Relaxed structures: amorphous SiO2/HfO2 with an oxide layer of 75% Ge and 25% Hg

Each slab has the added oxide between SiO2 below and HfO2 above. Learned potentials melted, quenched and relaxed it. DFT then relaxed only its middle, for up to 12 steps.

A slab (Ge6Hf24Hg2O110Si24), relaxed in r2SCAN:
166
Lattice="10.5 0 0 0 10.5 0 0 0 29" pbc="T T F"
O 9.98 6.447 5.121
O 8.835 9.25 5.142
O 8.344 1.584 5.549
O 1.002 4.284 5.467
Si 9.176 7.733 5.76
O 4.013 0.08 5.923
O 3.7 4.014 5.885
O 8.813 4.104 5.863
O 5.351 8.254 5.916
O 2.123 1.965 5.988
Si 10.143 5.045 5.962
O 7.734 7.048 5.952
Si 8.335 0.041 6.071
O 6.27 3.27 6.133
Si 2.203 3.553 6.293
O 1.362 9.98 6.347
Si 7.845 2.907 6.384
O 6.756 10.362 6.41
O 5.545 5.747 6.503
Si 5.262 9.753 6.539
Si 2.582 0.539 6.575
Si 6.294 7.138 6.633
Si 5.084 4.227 6.701
O 10.095 8.07 7.056
O 9.394 0.018 7.326
Si 0.196 9.522 7.412
O 10.331 5.324 7.564
O 1.98 3.914 7.881
O 7.871 2.614 7.999
O 4.989 9.603 8.126
O 2.798 0.661 8.175
O 6.611 7.559 8.18
O 4.756 4.007 8.271
Si 0.583 4.335 8.611
O 10.26 2.956 8.783
O 0.914 9.46 8.861
Si 5.867 8.638 9.145
Si 8.735 3.072 9.292
Si 2.3 10.1 9.319
O 3.064 8.685 9.408
Si 4.833 3.674 9.842
O 8.61 4.611 9.86
O 0.963 4.878 10.06
O 6.712 9.626 10.132
O 5.686 2.337 10.231
O 5.131 7.725 10.275
O 3.313 3.583 10.393
O 8.31 2.132 10.521
O 3.064 6.214 10.457
O 5.545 4.897 10.648
Si 3.552 7.704 10.573
O 2.229 0.201 10.833
Si 2.378 4.824 10.847
O 9.755 6.848 10.952
Si 9.036 5.434 11.228
Si 6.904 2.152 11.328
Si 6.187 9.914 11.666
O 4.62 10.398 11.758
O 7.634 5.817 11.989
O 3.053 8.392 11.982
O 6.919 0.772 12.147
Si 6.316 4.917 12.065
Si 3.079 10.04 12.057
O 9.822 4.408 12.239
O 6.747 3.377 12.381
O 2.155 4.721 12.422
Hg 9.361 8.18 12.386
O 6.446 8.631 12.61
O 5.365 5.537 13.246
Ge 0.672 4.627 13.325
O 2.542 0.012 13.511
O 0.46 6.261 13.931
O 9.043 9.428 13.877
Hg 5.194 8.644 14.204
O 0.949 3.274 14.366
Ge 5.263 5.089 14.914
O 1.402 8.73 15.039
Si 2.404 9.992 15.068
O 8.96 3.1 15.223
O 3.96 3.935 15.226
O 6.522 3.929 15.368
Ge 0.694 7.161 15.407
O 3.913 9.613 15.596
Hf 0.069 2.121 15.675
Hf 8.511 9.3 15.719
O 9.515 7.458 15.916
O 1.763 0.688 16.022
O 5.22 6.422 16.008
O 6.495 9.423 16.011
O 5.415 1.482 16.104
O 9.117 0.644 16.201
Si 7.913 3.774 16.206
O 1.729 6.191 16.399
Ge 4.663 2.986 16.514
O 8.463 5.168 16.741
Ge 5.338 10.441 16.934
O 0.391 2.782 17.521
O 7.678 2.784 17.546
O 3.368 2.61 17.677
O 5.38 4.119 17.728
O 8.745 9.045 17.802
O 3.504 7.69 17.859
O 0.525 7.903 17.942
Hf 9.14 6.602 17.967
Hf 5.13 6.375 18.087
O 3.923 10.462 18.07
Hf 1.971 1.15 18.201
Ge 1.88 6.63 18.165
O 7.08 7.061 18.154
O 6.585 0.008 18.338
O 0.073 0.445 18.332
Hf 8.572 0.9 18.253
O 3.166 5.408 18.648
O 0.47 5.522 18.655
Hf 10.436 3.741 19.332
O 8.706 4.9 19.341
Hf 3.885 3.716 19.403
Hf 7.007 3.793 19.36
Hf 7.304 8.781 19.359
Hf 3.507 8.935 19.427
Hf 0.022 9.206 19.424
O 1.944 10.214 19.644
O 5.347 8.007 19.738
O 8.864 2.381 19.77
O 1.905 2.623 19.757
O 5.533 5.167 19.781
O 5.459 2.459 19.878
O 1.978 7.59 19.891
O 9.024 7.619 19.876
O 8.729 10.226 19.929
O 0.157 3.576 21.495
O 3.656 3.575 21.499
O 7.16 3.579 21.501
O 0.162 8.825 21.508
O 3.671 8.829 21.506
O 7.167 8.83 21.511
O 0.162 1.052 21.69
O 3.662 1.053 21.696
O 7.162 1.056 21.702
O 0.162 6.305 21.694
O 3.662 6.305 21.694
O 7.162 6.306 21.701
Hf 1.911 2.17 21.98
Hf 5.411 2.171 21.987
Hf 8.913 2.171 21.984
Hf 1.913 7.421 21.989
Hf 5.414 7.422 21.993
Hf 8.914 7.425 21.994
Hf 0.16 4.834 23.078
Hf 3.658 4.835 23.08
Hf 7.16 4.836 23.085
Hf 0.164 10.089 23.086
Hf 3.663 10.087 23.088
Hf 7.164 10.088 23.092
O 1.909 3.546 23.449
O 1.91 0.738 23.511
O 5.41 0.738 23.516
O 8.917 0.739 23.513
O 5.409 3.545 23.454
O 8.911 3.547 23.453
O 1.911 5.985 23.509
O 5.408 5.985 23.516
O 8.913 5.986 23.514
O 1.916 8.796 23.457
O 5.414 8.798 23.462
O 8.914 8.797 23.466

A slab (Ge6Hf24Hg2O110Si24), relaxed in r2SCAN:
166
Lattice="10.5 0 0 0 10.5 0 0 0 29" pbc="T T F"
O 6.786 10.088 5.107
O 1.712 0.873 5.236
O 9.535 0.22 5.312
O 4.285 0.281 5.3
O 4.627 8.132 5.367
O 4.343 5.45 5.614
O 7.779 2.079 5.667
O 3.583 2.873 5.659
O 2.183 6.984 5.682
Si 5.308 9.598 5.718
Si 8.001 0.454 5.845
Si 3.167 1.306 5.868
Si 0.483 0.132 6.047
O 9.868 6.897 5.992
Si 3.774 6.914 6.078
O 8.024 4.979 6.258
O 0.832 9.074 6.321
Si 4.42 4.039 6.442
Si 0.841 7.464 6.47
Si 7.532 3.424 6.59
O 5.934 3.531 6.649
Si 8.569 6.41 6.881
O 7.524 7.674 7.123
O 5.565 9.463 7.315
O 7.997 10.326 7.374
O 0.487 0.898 7.494
O 3.092 1.121 7.473
O 3.866 6.94 7.723
O 8.294 2.97 7.942
Si 7.041 9.083 7.876
O 3.903 4.361 7.956
O 1.005 6.893 7.994
Si 1.804 0.98 8.439
O 9.058 6.115 8.391
Si 3.947 5.738 8.829
Si 10.419 6.455 9.165
O 1.872 2.456 9.303
Si 7.786 2.661 9.471
O 7.191 9.02 9.457
O 2.23 10.363 9.553
O 7.027 1.205 9.681
O 2.619 5.291 9.697
O 5.208 5.778 9.806
O 6.73 3.736 10.043
Si 2.542 3.676 10.193
O 0.012 5.187 10.177
O 10.346 7.74 10.159
O 9.13 2.683 10.384
Si 7.549 10.309 10.364
O 4.125 3.379 10.553
O 9.104 0.096 10.657
Si 5.406 4.391 10.682
Si 2.916 9.735 10.903
O 2.335 8.226 10.975
O 4.515 9.615 11.123
Si 0.822 7.885 11.444
Si 9.308 1.508 11.477
O 1.692 3.883 11.585
Si 0.513 4.985 11.715
O 6.948 9.909 11.812
O 0.266 1.372 12.106
O 2.444 0.045 12.239
O 5.509 4.845 12.217
O 0.896 6.483 12.25
O 0.275 9.108 12.348
Si 5.547 9.279 12.357
O 8.169 1.685 12.6
O 5.627 7.687 12.64
Si 0.917 0.047 12.758
O 9.935 4.487 12.835
O 7.761 5.865 13.347
Ge 6.04 6.106 13.275
O 5.436 10.185 13.703
Hf 6.924 1.09 13.984
Si 9.024 5.13 14.015
O 0.622 0.19 14.322
O 6.038 2.827 14.266
O 5.334 5.88 14.841
O 9.731 6.243 15.009
O 8.734 4.019 15.223
O 8.302 1.062 15.408
O 3.368 2.758 15.436
O 3.007 10.429 15.621
Ge 5.097 2.738 15.721
O 4.945 8.456 15.86
Ge 1.29 10.354 15.868
O 5.611 1.004 15.991
O 0.585 3.811 16.23
Ge 4.568 10.099 16.239
Hf 9.386 2.275 16.426
O 2.928 5.291 16.411
Hf 4.397 6.62 16.413
Ge 2.331 3.681 16.515
O 0.805 8.883 16.628
O 0.768 1.299 16.716
Hf 9.661 5.346 16.724
O 5.592 3.741 17.067
O 8.468 3.773 17.779
O 0.649 6.128 18.025
O 8.286 6.316 17.956
O 5.67 6.572 17.951
O 4.805 10.004 18.024
O 2.74 2.953 18.125
O 3.175 7.296 18.116
O 9.322 1.402 18.261
Hf 6.67 4.875 18.392
Hf 1.397 8.285 18.452
Hg 6.355 8.814 18.597
O 2.121 10.237 18.574
O 0.382 3.437 18.799
Hf 0.993 1.47 18.855
Ge 0.944 4.981 19.332
O 10.2 8.237 19.466
O 4.949 4.838 19.667
Hg 8.75 10.373 19.727
O 4.865 1.474 19.877
Hf 9.006 3.039 19.915
Hf 3.878 3.113 19.889
Hf 8.91 6.807 19.874
Hf 4.002 6.862 19.904
Hf 3.749 10.301 19.873
O 7.581 4.978 20.206
O 2.428 5.103 20.212
O 7.616 8.378 20.202
O 4.911 8.56 20.206
O 2.408 1.603 20.345
O 7.533 1.803 20.339
O 2.389 8.34 20.311
O 10.116 5.215 20.414
O 10.315 1.573 20.47
O 3.501 3.3 21.983
O 8.752 3.296 21.979
O 3.501 6.798 21.982
O 8.75 6.794 21.98
O 3.501 10.297 21.982
O 8.75 10.294 21.98
O 0.972 3.296 22.178
O 6.223 3.295 22.177
O 0.973 6.797 22.177
O 6.222 6.795 22.175
O 0.973 10.297 22.177
O 6.222 10.295 22.175
Hf 2.085 1.547 22.466
Hf 7.335 1.545 22.462
Hf 2.086 5.048 22.466
Hf 7.336 5.045 22.462
Hf 2.087 8.547 22.465
Hf 7.335 8.546 22.462
Hf 4.75 3.295 23.567
Hf 9.998 3.295 23.566
Hf 4.749 6.795 23.566
Hf 9.998 6.794 23.565
Hf 4.749 10.294 23.567
Hf 9.999 10.294 23.566
O 3.452 1.548 23.94
O 8.701 1.548 23.937
O 8.701 5.047 23.938
O 3.452 5.052 23.942
O 3.452 8.548 23.941
O 8.701 8.546 23.938
O 0.643 1.545 23.99
O 5.894 1.545 23.988
O 0.642 5.045 23.988
O 5.894 5.044 23.988
O 0.643 8.546 23.99
O 5.895 8.544 23.986

A slab (Ge6Hf24Hg2O110Si24), relaxed in r2SCAN:
166
Lattice="10.5 0 0 0 10.5 0 0 0 29" pbc="T T F"
O 10.209 9.089 5.226
O 7.659 10.104 5.216
O 9.969 1.146 5.313
O 5.818 1.536 5.331
O 5.078 9.391 5.291
O 4.571 6.675 5.407
O 2.568 8.235 5.426
O 1.618 2.688 5.576
Si 9.177 10.267 5.746
Si 6.171 0 5.792
O 4.926 4.071 5.778
O 2.42 5.132 5.817
Si 4.148 8.184 5.88
Si 1.2 8.951 5.94
O 7.561 3.459 5.965
O 1.77 10.483 5.952
Si 0.911 1.338 6.082
Si 6.017 2.934 6.17
Si 4.015 5.354 6.195
Si 1.333 4.062 6.411
O 10.188 4.301 6.418
Si 8.727 3.839 7.055
O 0.701 8.116 7.244
O 6.209 0.022 7.422
O 9.097 10.41 7.386
O 4.386 8.223 7.503
O 0.667 1.459 7.682
O 5.759 2.565 7.741
O 4.184 5.686 7.804
O 1.819 3.884 7.932
O 8.077 5.046 7.916
O 8.884 2.545 8.028
Si 9.695 1.157 8.272
Si 5.887 1.155 8.532
Si 4.749 7.035 8.563
O 1.817 6.379 8.805
O 6.361 6.863 8.773
Si 0.97 7.788 8.779
O 4.35 0.911 9.014
Si 7.281 5.59 9.239
Si 1.617 4.828 9.25
O 2.012 8.9 9.336
O 6.988 1.199 9.672
O 9.827 0.71 9.817
O 10.258 7.583 9.8
O 0.117 4.902 9.916
O 4.155 7.454 10.014
O 1.898 1.147 10.079
O 6.445 4.505 10.146
Si 3.468 0.914 10.335
O 8.306 6.139 10.345
O 2.622 4.288 10.387
Si 3.063 8.536 10.523
Si 9.876 6.196 10.592
Si 0.523 0.914 10.884
O 3.736 9.941 11.004
Hg 7.028 10.325 11.15
O 3.879 2.106 11.347
Si 3.341 3.611 11.664
O 0.162 2.236 11.76
Si 6.23 4.296 11.757
O 2.208 7.957 11.77
O 0.675 10.13 11.836
O 4.633 4.481 12.056
O 10.204 6.253 12.166
O 6.662 2.805 12.285
O 7.03 5.274 12.747
Si 1.461 9.043 12.756
Hg 6.548 8.594 12.9
O 2.353 3.525 12.971
Ge 0.866 2.687 13.295
O 0.319 8.342 13.635
Si 10.092 6.903 13.663
O 2.617 9.657 13.661
Si 6.525 2.258 13.807
O 5.178 1.415 13.961
O 8.541 7.095 14.069
O 7.879 1.483 14.208
O 5.673 7.224 14.196
O 0.829 1.264 14.315
O 10.153 3.53 14.273
Hf 3.843 0.204 14.741
Hf 7.086 5.813 14.652
O 0.338 6.014 14.779
O 6.302 3.541 14.88
Hf 9.538 1.385 15.269
O 5.017 9.474 15.597
Ge 10.244 4.636 15.725
O 5.348 5.569 15.939
O 8.54 5.067 16.12
Ge 5.031 3.881 16.172
Hf 5.023 7.616 16.153
O 3.031 0.836 16.323
O 3.371 3.586 16.3
O 7.155 7.424 16.336
O 9.379 2.792 16.58
O 9.103 10.478 16.559
O 0.841 4.649 17.077
O 3.242 7.585 17.211
O 5.843 3.512 17.68
Hf 7.993 3.634 17.803
O 1.237 2.019 18.005
O 1.401 9.448 18
Ge 8.344 0.204 18.111
O 7.282 1.62 18.068
Hf 2.333 3.77 18.113
O 5.697 7.383 18.064
Hf 2.651 0.51 18.179
Hf 8.029 7.382 18.237
O 7.305 9.306 18.291
O 7.467 5.481 18.516
O 3.606 5.365 18.836
O 4.448 10.342 18.839
O 3.707 2.313 18.905
Ge 2.999 7.098 18.863
O 9.71 8.047 18.957
O 9.613 0.256 19.331
O 9.135 3.285 19.317
Hf 5.597 1.989 19.438
Ge 0.5 9.16 19.502
Hf 5.676 5.663 19.558
Hf 5.711 9.094 19.626
Hf 0.14 2.14 19.685
O 1.661 7.594 19.914
O 1.501 3.662 20.018
O 4.356 7.486 19.955
O 1.486 0.235 20.109
O 6.352 3.768 20.085
O 6.958 7.322 20.112
O 6.625 0.353 20.184
O 0.307 2.06 21.715
O 5.558 2.062 21.719
O 0.313 5.563 21.717
O 5.561 5.561 21.718
O 0.31 9.065 21.718
O 5.561 9.063 21.719
O 2.836 2.062 21.917
O 8.087 2.061 21.914
O 2.84 5.56 21.915
O 8.089 5.561 21.912
O 2.839 9.062 21.915
O 8.088 9.062 21.922
Hf 1.725 0.31 22.2
Hf 6.976 0.311 22.204
Hf 1.726 3.811 22.202
Hf 6.975 3.811 22.201
Hf 1.727 7.311 22.201
Hf 6.977 7.311 22.203
Hf 4.311 2.061 23.306
Hf 9.562 2.06 23.302
Hf 4.313 5.559 23.305
Hf 9.562 5.56 23.303
Hf 4.313 9.061 23.304
Hf 9.565 9.06 23.306
O 0.361 0.312 23.674
O 3.167 0.311 23.728
O 5.609 0.313 23.677
O 8.419 0.313 23.73
O 0.358 3.811 23.672
O 3.166 3.812 23.73
O 5.608 3.81 23.675
O 8.417 3.811 23.725
O 0.36 7.312 23.674
O 3.169 7.312 23.727
O 5.61 7.309 23.675
O 8.418 7.308 23.729

A slab (Ge6Hf24Hg2O110Si24), relaxed in r2SCAN:
166
Lattice="10.5 0 0 0 10.5 0 0 0 30" pbc="T T F"
O 7.376 3.233 5.42
O 6.539 0.26 5.828
Si 7.037 1.801 6.205
O 9.09 5.178 6.32
O 6.461 5.6 6.374
Si 7.638 4.477 6.461
O 8.537 1.467 6.733
O 4.227 7.091 6.834
O 10.352 9.984 6.789
O 5.668 2.308 6.945
O 6.605 8.215 6.892
O 0.634 2.072 7.013
O 10.481 7.232 7.048
Si 6.073 9.755 7.044
Si 5.798 6.813 7.203
O 4.453 9.65 7.181
Si 9.944 0.983 7.319
O 2.06 8.692 7.315
O 3.15 3.108 7.41
O 0.946 4.693 7.422
Si 10.15 5.696 7.445
Si 0.469 8.68 7.565
Si 3.575 8.362 7.651
Si 1.544 3.213 7.751
O 7.687 3.846 7.959
Si 4.573 2.698 8.071
O 6.627 10.364 8.46
O 5.784 6.479 8.81
O 9.738 0.863 8.92
O 9.519 5.755 8.939
O 4.537 1.378 9.027
O 5.279 3.87 8.985
O 0.088 8.867 9.147
O 3.736 7.984 9.24
O 1.504 2.949 9.339
Si 6.876 3.673 9.343
Si 5.978 0.838 9.592
O 6.987 2.106 9.797
Si 10.426 10.302 9.915
Si 4.827 7.028 10.043
O 1.374 0.435 10.268
O 7.522 4.678 10.405
Si 8.764 5.734 10.361
Si 1.803 1.963 10.604
O 8.186 7.162 10.855
O 5.516 0.269 11.026
O 4.138 5.877 10.985
O 3.317 1.876 11.189
O 5.724 7.796 11.157
O 9.49 10.175 11.199
O 9.877 5.244 11.391
O 0.908 2.595 11.794
O 1.816 6.295 11.938
Si 4.583 1.241 11.97
Si 7.131 7.704 11.968
Si 3.239 5.616 12.315
O 7.442 9.221 12.446
Si 0.351 5.868 12.493
Si 8.602 10.346 12.533
O 5.584 2.364 12.587
O 2.962 4.05 12.642
O 7.974 1.302 12.778
O 10.218 7.314 12.911
O 1.687 9.762 13.004
Si 1.553 3.335 13.096
O 4.049 0.352 13.205
O 7.173 6.801 13.337
O 0.561 4.583 13.492
Si 6.804 2.055 13.638
Ge 0.348 8.807 13.585
O 3.752 6.217 13.768
O 9.579 9.993 13.772
Ge 2.51 0.464 14.033
O 1.856 2.099 14.123
O 7.321 3.439 14.309
O 6.33 1.19 14.914
Si 7.254 7.029 14.975
O 0.831 8.266 15.147
Hg 6.064 9.763 15.097
Ge 3.658 5.405 15.344
O 5.892 7.81 15.422
O 8.497 8.006 15.372
O 2.183 4.472 15.52
O 4.939 4.28 15.57
O 2.825 0.009 15.674
Ge 6.652 4.022 15.83
O 7.32 5.67 15.893
Hg 3.131 8.568 16.032
Ge 9.978 8.244 16.318
O 3.51 6.649 16.625
O 0.467 2.375 16.924
Ge 1.827 3.465 16.92
O 10.351 6.678 16.95
O 10.296 9.722 17.138
O 6.879 2.957 17.193
O 3.239 2.522 17.291
Hf 10.445 0.951 18.297
O 1.763 4.717 18.274
O 8.408 0.113 18.431
O 8.577 7.87 18.546
O 5.242 8.012 18.486
O 1.869 10.345 18.524
O 5.2 0.51 18.608
Hf 7.059 1.533 18.647
O 5.245 5.425 18.579
O 8.506 5.357 18.677
Hf 3.259 1.286 18.828
Hf 3.587 6.755 18.795
O 1.686 7.452 18.794
Hf 10.259 6.583 18.878
Hf 6.901 6.782 18.948
O 9.059 2.413 19.112
O 1.336 2.169 19.454
O 3.685 2.902 20.048
O 6.719 2.954 20.046
Hf 8.641 9.332 20.047
Hf 1.822 3.918 20.115
Hf 8.552 4.02 20.088
Hf 5.171 4.21 20.149
Hf 1.641 9.095 20.102
Hf 5.211 9.432 20.062
O 3.532 8.174 20.28
O 10.386 0.058 20.367
O 10.477 5.026 20.426
O 10.324 8.029 20.357
O 6.884 8.165 20.404
O 6.954 0.214 20.542
O 3.387 5.442 20.487
O 3.452 0.145 20.608
O 6.888 5.469 20.606
O 1.679 4.246 22.215
O 5.173 4.247 22.214
O 8.676 4.252 22.209
O 1.673 9.498 22.212
O 5.182 9.499 22.21
O 8.672 9.5 22.212
O 1.675 1.522 22.412
O 5.178 1.523 22.405
O 8.676 1.528 22.396
O 1.678 6.772 22.407
O 5.176 6.774 22.403
O 8.675 6.775 22.404
Hf 3.425 0.41 22.695
Hf 6.928 0.407 22.694
Hf 10.423 0.41 22.695
Hf 3.427 5.657 22.699
Hf 6.925 5.659 22.694
Hf 10.426 5.661 22.695
Hf 1.676 2.995 23.799
Hf 5.178 2.992 23.796
Hf 8.676 2.994 23.791
Hf 1.676 8.244 23.795
Hf 5.177 8.244 23.794
Hf 8.675 8.244 23.796
O 3.428 1.845 24.222
O 6.93 1.843 24.219
O 10.421 1.846 24.222
O 3.425 4.285 24.173
O 6.924 4.285 24.165
O 10.424 4.287 24.166
O 3.428 7.096 24.223
O 6.924 7.093 24.221
O 10.426 7.096 24.221
O 3.426 9.537 24.163
O 6.925 9.536 24.17
O 10.421 9.537 24.167

A slab (Ge6Hf24Hg2O110Si24), relaxed in r2SCAN:
166
Lattice="10.5 0 0 0 10.5 0 0 0 29" pbc="T T F"
O 6.931 1.698 5.134
O 6.355 4.455 5.364
O 7.755 9.486 5.358
O 8.863 3.273 5.483
O 6.727 7.056 5.633
O 9.401 7.14 5.721
Si 7.271 3.165 5.778
Si 6.895 0.259 5.936
O 5.298 10.439 5.938
O 0.881 2.665 5.971
O 4.234 6.1 6.048
Si 8.002 7.991 6.02
Si 5.842 5.8 6.179
O 1.516 6.285 6.187
O 3.029 1.208 6.556
Si 10.006 3.238 6.62
O 3.01 3.944 6.578
Si 10.464 6.344 6.727
Si 2.876 5.554 6.772
Si 2.219 2.569 6.89
Si 4.367 0.51 7.141
O 10.113 4.796 7.066
O 7.133 3.147 7.391
O 7.339 0.576 7.494
O 8.03 8.326 7.604
O 6.109 5.636 7.766
O 9.803 2.257 7.939
O 5.075 1.674 8.044
O 4.183 9.731 8.103
O 10.271 7.116 8.151
Si 6.678 1.872 8.261
O 2.779 5.827 8.371
O 1.797 2.549 8.47
Si 8.895 7.682 8.809
Si 0.392 1.973 9.131
Si 6.299 6.386 9.18
O 5.506 7.792 9.231
O 7.881 6.634 9.501
Si 4.849 9.241 9.502
O 0.508 0.398 9.566
O 7.222 2.095 9.722
O 9.345 8.859 9.818
Si 2.511 5.605 9.954
O 5.805 5.379 10.311
O 5.919 10.184 10.292
O 10.461 2.792 10.449
O 3.356 4.305 10.466
O 1.001 5.637 10.532
Si 0.08 9.638 10.523
O 3.661 9.321 10.575
O 3.225 6.839 10.688
O 1.275 8.615 10.906
Si 4.78 4.514 11.213
Si 6.984 2.435 11.271
Si 2.79 8.236 11.338
O 5.526 3.099 11.463
O 8.175 3.416 11.725
O 9.518 6.857 11.801
Si 9.774 3.142 11.88
Si 5.929 10.405 11.943
Si 0.277 5.915 11.995
O 9.996 10.104 11.958
O 7.043 1.072 12.12
Hg 7.99 8.007 12.287
O 4.539 0.513 12.543
O 10.41 4.447 12.529
O 4.58 5.265 12.628
O 6.318 9.017 12.683
O 1.748 0.553 12.857
O 9.998 1.966 12.931
O 3.262 8.156 12.905
Si 0.129 0.51 13.161
O 1.242 6.519 13.157
Ge 3.249 1.162 13.487
Hg 6.277 5.391 13.627
O 3.199 2.905 13.713
Ge 2.628 6.977 14.072
O 7.942 5.521 14.597
O 10.224 10.456 14.602
O 7.448 0.171 14.846
O 3.384 5.638 14.946
O 3.448 0.573 15.127
Ge 3.42 3.866 15.187
O 2.394 8.175 15.382
O 10.111 2.541 15.646
O 5.064 3.446 15.745
O 0.234 5.489 15.777
Ge 6.787 9.547 15.935
Ge 3.303 9.571 15.931
Hf 9.156 0.891 16.046
Hf 8.958 6.194 16.051
O 7.704 7.999 16.178
O 5.032 9.057 16.345
O 2.325 3.492 16.47
O 7.482 2.426 16.707
Si 5.865 2.709 16.948
Hf 0.393 3.829 16.856
O 7.603 10.259 17.38
O 10.385 10.451 17.442
O 8.844 4.788 17.499
O 2.65 9.828 17.546
O 5.236 1.375 17.599
O 9.678 7.241 17.823
O 5.982 6.865 18.059
O 9.627 2.429 18.18
O 6.221 3.784 18.185
O 2.548 7.351 18.18
Hf 7.842 8.353 18.349
Ge 8.027 3.232 18.392
Hf 0.773 8.616 18.351
Hf 4.457 8.286 18.483
O 0.814 4.78 18.814
O 6.232 9.198 19.157
O 4.076 4.703 19.255
O 9.227 9.305 19.34
Hf 5.864 0.65 19.425
Hf 9.852 0.723 19.387
Hf 9.567 5.79 19.448
Hf 2.65 0.741 19.5
Hf 5.912 5.473 19.473
Hf 2.487 5.787 19.473
O 7.724 1.671 19.677
O 4.083 9.865 19.677
O 8 4.408 19.788
O 1.128 9.891 19.754
O 0.985 1.881 19.938
O 7.89 6.987 19.912
O 4.289 1.865 20.004
O 0.698 7.13 19.959
O 4.349 7.052 20.032
O 2.584 0.668 21.599
O 6.086 0.668 21.598
O 9.582 0.662 21.596
O 2.578 5.917 21.596
O 6.085 5.919 21.594
O 9.587 5.912 21.594
O 2.584 3.193 21.787
O 6.084 3.195 21.785
O 9.584 3.188 21.79
O 2.584 8.443 21.788
O 6.083 8.445 21.785
O 9.585 8.439 21.787
Hf 0.834 2.074 22.079
Hf 4.334 2.078 22.079
Hf 7.833 2.075 22.081
Hf 0.833 7.323 22.08
Hf 4.332 7.329 22.077
Hf 7.833 7.326 22.075
Hf 2.583 4.661 23.178
Hf 6.084 4.662 23.175
Hf 9.584 4.66 23.179
Hf 2.584 9.91 23.18
Hf 6.085 9.911 23.179
Hf 9.584 9.908 23.179
O 4.332 5.953 23.546
O 7.833 5.953 23.547
O 0.832 0.7 23.551
O 4.334 0.702 23.55
O 7.834 0.702 23.555
O 0.835 3.509 23.605
O 4.334 3.512 23.605
O 7.831 3.512 23.605
O 0.831 5.95 23.555
O 0.834 8.759 23.607
O 4.335 8.761 23.606
O 7.833 8.76 23.602
